Relaxed structures: P63/mmc Ho(0001) on I41/amd TbPO4(100)

4 cells of Ho(0001) on 1 of TbPO4(100), with [1-100] along [001]; the film is strained by −3.0% and −4.3% in the plane and +3.2% along its normal. The learned potential PET-MAD placed the film on the substrate, for up to three pairs of terminations. DFT then relaxed up to 6 Å on each side of the interface, with the rest of the substrate held and the rest of the film rigid, and the same atoms of each slab alone.

The interface (20 Ho, 48 O, 12 P and 12 Tb atoms), relaxed in r2SCAN+rVV10:
92
Lattice="6.0399 0 0 0 6.8821 0 0 0 46.08" pbc="T T F"
O 5.518 0 6.511
O 5.049 3.44 6.511
P 4.508 0 7.631
O 3.502 1.188 7.62
O 1.026 2.253 7.62
P 0.02 3.441 7.63
O 1.025 4.63 7.617
O 3.503 5.694 7.618
Tb 1.411 0 7.749
Tb 3.116 3.442 7.751
O 5.165 3.442 8.918
O 5.404 6.881 8.918
O 2.487 3.443 9.931
O 2.041 6.881 9.931
P 3.014 0 11.129
Tb 6.023 0.001 11.13
O 3.969 1.207 11.131
O 0.559 2.235 11.131
P 1.515 3.442 11.13
Tb 4.546 3.442 11.129
O 0.559 4.648 11.134
O 3.97 5.676 11.133
O 2.064 0 12.338
O 2.465 3.441 12.338
O 5.485 0 13.369
O 5.085 3.441 13.369
Tb 1.51 0 14.574
P 4.53 0 14.574
O 3.575 1.205 14.574
O 0.955 2.236 14.574
P 0 3.441 14.574
Tb 3.02 3.441 14.574
O 0.955 4.646 14.574
O 3.575 5.677 14.574
O 5.485 0 15.779
O 5.085 3.441 15.779
O 2.064 0 16.81
O 2.465 3.441 16.81
Tb 0 0 18.015
P 3.02 0 18.015
O 3.975 1.205 18.015
O 0.555 2.236 18.015
P 1.51 3.441 18.015
Tb 4.53 3.441 18.015
O 0.555 4.646 18.015
O 3.975 5.677 18.015
O 2.064 0 19.22
O 2.465 3.441 19.22
O 5.485 0 20.251
O 5.085 3.441 20.251
O 0.977 2.233 21.442
P 0.018 3.438 21.442
Tb 3.039 3.439 21.443
O 0.975 4.644 21.45
P 4.531 0 21.469
O 3.562 1.2 21.468
O 3.565 5.678 21.471
Tb 1.504 6.881 21.484
O 5.096 3.431 22.635
O 5.471 0.005 22.687
O 2.561 3.414 23.703
O 2.066 6.872 23.788
O 0.581 2.21 24.746
O 0.581 4.641 24.723
P 1.514 3.427 24.829
Tb 4.579 3.419 24.857
O 3.956 5.639 24.995
P 3.005 6.853 24.983
Tb 6.037 6.863 25.019
O 3.945 1.195 25.055
O 2.326 3.436 26.16
O 2.143 6.83 26.276
Ho 3.668 1.645 27.719
Ho 3.62 5.112 27.731
Ho 0.483 3.384 28.098
Ho 0.499 6.82 28.332
Ho 1.62 1.677 30.803
Ho 4.635 3.378 30.782
Ho 1.629 5.074 30.801
Ho 4.544 6.817 30.809
Ho 3.633 1.655 33.595
Ho 0.613 3.375 33.595
Ho 3.633 5.096 33.595
Ho 0.613 6.816 33.595
Ho 1.631 1.647 36.559
Ho 4.651 3.367 36.559
Ho 1.631 5.088 36.559
Ho 4.651 6.808 36.559
Ho 3.626 1.644 39.403
Ho 0.606 3.364 39.403
Ho 3.626 5.085 39.403
Ho 0.606 6.805 39.403

The slab of I41/amd TbPO4(100) alone (48 O, 12 P and 12 Tb atoms), relaxed in r2SCAN+rVV10:
72
Lattice="6.0399 0 0 0 6.8821 0 0 0 33.6" pbc="T T F"
O 5.518 0 7.017
O 5.049 3.44 7.017
P 4.508 0 8.137
O 3.502 1.188 8.126
O 1.026 2.253 8.126
P 0.02 3.441 8.136
O 1.025 4.63 8.123
O 3.503 5.694 8.124
Tb 1.411 0 8.255
Tb 3.116 3.442 8.257
O 5.165 3.442 9.424
O 5.404 6.881 9.424
O 2.487 3.443 10.437
O 2.041 6.881 10.437
P 3.014 0 11.634
Tb 6.023 0.001 11.636
O 3.969 1.207 11.637
O 0.559 2.235 11.637
P 1.515 3.442 11.636
Tb 4.546 3.442 11.635
O 0.559 4.648 11.64
O 3.97 5.676 11.639
O 2.064 0 12.843
O 2.465 3.441 12.843
O 5.485 0 13.875
O 5.085 3.441 13.875
Tb 1.51 0 15.08
P 4.53 0 15.08
O 3.575 1.205 15.08
O 0.955 2.236 15.08
P 0 3.441 15.08
Tb 3.02 3.441 15.08
O 0.955 4.646 15.08
O 3.575 5.677 15.08
O 5.485 0 16.284
O 5.085 3.441 16.284
O 2.064 0 17.316
O 2.465 3.441 17.316
Tb 0 0 18.521
P 3.02 0 18.521
O 3.975 1.205 18.521
O 0.555 2.236 18.521
P 1.51 3.441 18.521
Tb 4.53 3.441 18.521
O 0.555 4.646 18.521
O 3.975 5.677 18.521
O 2.064 0 19.726
O 2.465 3.441 19.726
O 5.485 0 20.757
O 5.085 3.441 20.757
Tb 1.528 0 21.967
P 4.539 0 21.968
O 3.584 1.208 21.969
O 0.946 2.233 21.968
Tb 3.002 3.441 21.967
P 6.031 3.441 21.968
O 0.946 4.649 21.968
O 3.584 5.674 21.968
O 5.062 3.441 23.171
O 5.508 6.881 23.171
O 2.381 3.44 24.19
O 2.15 6.88 24.19
Tb 4.441 3.439 25.365
Tb 0.09 6.88 25.365
O 4.044 1.186 25.492
O 0.487 2.251 25.491
P 1.492 3.439 25.479
O 0.487 4.628 25.493
O 4.044 5.692 25.493
P 3.039 6.88 25.48
O 2.498 3.439 26.603
O 2.032 6.88 26.604

The strained slab of P63/mmc Ho(0001) alone (20 Ho atoms), relaxed in r2SCAN+rVV10:
20
Lattice="6.0399 0 0 0 6.8821 0 0 0 25.6" pbc="T T F"
Ho 3.68 1.617 7.17
Ho 0.66 3.337 7.17
Ho 3.68 5.058 7.17
Ho 0.66 6.778 7.17
Ho 1.627 1.617 9.949
Ho 4.647 3.338 9.949
Ho 1.627 5.058 9.949
Ho 4.647 6.779 9.949
Ho 3.677 1.62 12.8
Ho 0.657 3.34 12.8
Ho 3.677 5.061 12.8
Ho 0.657 6.781 12.8
Ho 1.675 1.611 15.764
Ho 4.695 3.332 15.764
Ho 1.675 5.052 15.764
Ho 4.695 6.773 15.764
Ho 3.669 1.609 18.608
Ho 0.649 3.329 18.608
Ho 3.669 5.05 18.608
Ho 0.649 6.77 18.608
